Relaxed surfaces of HfTi2O (Cmmm)

Miller indices refer to the conventional cell with roughly a = 4.7 Å, b = 8.3 Å, c = 3.0 Å. A slab's termination, or an adsorbate's site, needn't be the most stable one. Unless it was free, the lattice is the bulk crystal's, which may come from another functional.

A (021) slab (4 Hf, 4 O and 8 Ti atoms), relaxed in RPBE:
16
Lattice="4.6985 0 0 2.3493 5.1998 0 0 0 23.1717" pbc="T T F"
Ti 4.699 3.64 7.726
O 4.699 1.601 7.752
Hf 2.349 1.586 7.935
Ti 2.349 4.813 8.325
Ti 4.699 1.899 9.984
O 2.349 5.026 10.397
Hf 4.699 5.074 10.351
Ti 2.349 2.949 10.695
Ti 4.699 0.15 12.477
Hf 4.699 3.224 12.82
O 2.349 3.272 12.775
Ti 2.349 1.199 13.188
Ti 2.349 3.485 14.847
Hf 4.699 1.513 15.237
O 2.349 1.498 15.42
Ti 4.699 4.658 15.446

A (021) slab with H added as an adsorbate (1 H, 12 Hf, 12 O and 24 Ti atoms), relaxed in RPBE with the first 24 atoms held:
49
Lattice="7.0478 5.1998 0 -7.0478 5.1998 0 0 0 23.1717" pbc="T T F"
O 0 1.601 6.502
Ti -4.699 3.64 6.476
Ti 0 3.64 6.476
Ti 4.699 3.64 6.476
O -2.349 6.801 6.502
O 2.349 6.801 6.502
Hf -4.699 6.786 6.685
Hf 0 6.786 6.685
Hf 4.699 6.786 6.685
Ti -2.349 4.813 7.075
Ti 2.349 4.813 7.075
Ti 0 10.013 7.075
Ti 0 1.899 8.734
Ti -2.349 7.099 8.734
Ti 2.349 7.099 8.734
O -2.349 5.026 9.147
O 2.349 5.026 9.147
Hf -4.699 5.074 9.101
Hf 0 5.074 9.101
Hf 4.699 5.074 9.101
O 0 10.226 9.147
Ti -2.349 2.949 9.445
Ti 2.349 2.949 9.445
Ti 0 8.148 9.445
Ti -0.002 0.15 11.219
Ti -2.35 5.349 11.226
Ti 2.348 5.339 11.238
O -2.346 3.273 11.524
O 2.352 3.265 11.544
O -0.001 8.476 11.521
Hf 0.004 3.224 11.572
Hf -2.358 8.426 11.579
Hf 2.355 8.428 11.568
Ti -4.697 6.392 11.943
Ti -0.007 6.406 11.93
Ti 4.701 6.403 11.929
Ti -2.34 3.489 13.597
Ti 2.373 3.469 13.635
Ti 0.02 8.687 13.587
Hf -0.003 1.502 13.984
Hf -2.34 6.73 14.013
Hf 2.361 6.718 13.977
O -4.762 6.639 14.136
O 4.718 6.681 14.142
Ti -4.68 4.626 14.21
Ti 4.678 4.647 14.21
Ti 0.021 4.658 14.19
O 0.015 6.703 14.158
H 3.871 3.162 15.071

A (021) slab with H added as an adsorbate (1 H, 12 Hf, 12 O and 24 Ti atoms), relaxed in RPBE with the first 24 atoms held:
49
Lattice="7.0478 5.1998 0 -7.0478 5.1998 0 0 0 23.1717" pbc="T T F"
O 0 1.601 6.502
Ti -4.699 3.64 6.476
Ti 0 3.64 6.476
Ti 4.699 3.64 6.476
O -2.349 6.801 6.502
O 2.349 6.801 6.502
Hf -4.699 6.786 6.685
Hf 0 6.786 6.685
Hf 4.699 6.786 6.685
Ti -2.349 4.813 7.075
Ti 2.349 4.813 7.075
Ti 0 10.013 7.075
Ti 0 1.899 8.734
Ti -2.349 7.099 8.734
Ti 2.349 7.099 8.734
O -2.349 5.026 9.147
O 2.349 5.026 9.147
Hf -4.699 5.074 9.101
Hf 0 5.074 9.101
Hf 4.699 5.074 9.101
O 0 10.226 9.147
Ti -2.349 2.949 9.445
Ti 2.349 2.949 9.445
Ti 0 8.148 9.445
Ti -0.002 0.152 11.23
Ti 2.349 5.346 11.234
Ti -2.348 5.352 11.23
O -2.353 3.274 11.526
O 2.349 3.262 11.529
O 0.003 8.474 11.526
Hf -0.001 3.224 11.571
Hf -2.348 8.424 11.571
Hf 2.349 8.431 11.566
Ti -4.699 6.39 11.933
Ti 0.001 6.401 11.937
Ti 4.698 6.401 11.937
Ti -2.361 3.493 13.594
Ti 2.349 3.502 13.593
Ti 0.012 8.693 13.594
Hf 0.003 1.517 13.993
Hf -2.352 6.717 13.993
Hf 2.349 6.733 13.993
Ti -4.699 4.663 14.202
Ti 0.018 4.672 14.165
Ti 4.681 4.672 14.165
O -4.699 6.703 14.157
O 0.006 6.709 14.177
O 4.692 6.709 14.177
H 2.349 4.853 14.976

A (021) slab with OH added as an adsorbate (1 H, 12 Hf, 13 O and 24 Ti atoms), relaxed in RPBE with the first 24 atoms held:
50
Lattice="7.0478 5.1998 0 -7.0478 5.1998 0 0 0 23.1717" pbc="T T F"
O 0 1.601 6.502
Ti -4.699 3.64 6.476
Ti 0 3.64 6.476
Ti 4.699 3.64 6.476
O -2.349 6.801 6.502
O 2.349 6.801 6.502
Hf -4.699 6.786 6.685
Hf 0 6.786 6.685
Hf 4.699 6.786 6.685
Ti -2.349 4.813 7.075
Ti 2.349 4.813 7.075
Ti 0 10.013 7.075
Ti 0 1.899 8.734
Ti -2.349 7.099 8.734
Ti 2.349 7.099 8.734
O -2.349 5.026 9.147
O 2.349 5.026 9.147
Hf -4.699 5.074 9.101
Hf 0 5.074 9.101
Hf 4.699 5.074 9.101
O 0 10.226 9.147
Ti -2.349 2.949 9.445
Ti 2.349 2.949 9.445
Ti 0 8.148 9.445
Ti -0.009 0.157 11.217
Ti -2.339 5.35 11.225
Ti 2.349 5.347 11.229
O -2.355 3.278 11.529
O 2.347 3.256 11.534
O 0.004 8.48 11.517
Hf 0.013 3.216 11.566
Hf -2.366 8.414 11.562
Hf 2.353 8.446 11.606
Ti 0.004 6.414 11.93
Ti 4.692 6.412 11.938
Ti -4.699 6.377 11.954
Ti -2.314 3.513 13.59
Ti 2.343 3.47 13.619
Ti -0.037 8.718 13.564
Hf -0.004 1.502 13.996
Hf -2.345 6.713 13.991
Hf 2.343 6.67 14.009
Ti 4.67 4.65 14.171
Ti 0.003 4.656 14.173
O -4.711 6.653 14.152
O -0.019 6.725 14.163
O 4.742 6.699 14.155
Ti -4.689 4.624 14.347
O 2.564 8.246 15.569
H -3.959 3.014 16.385
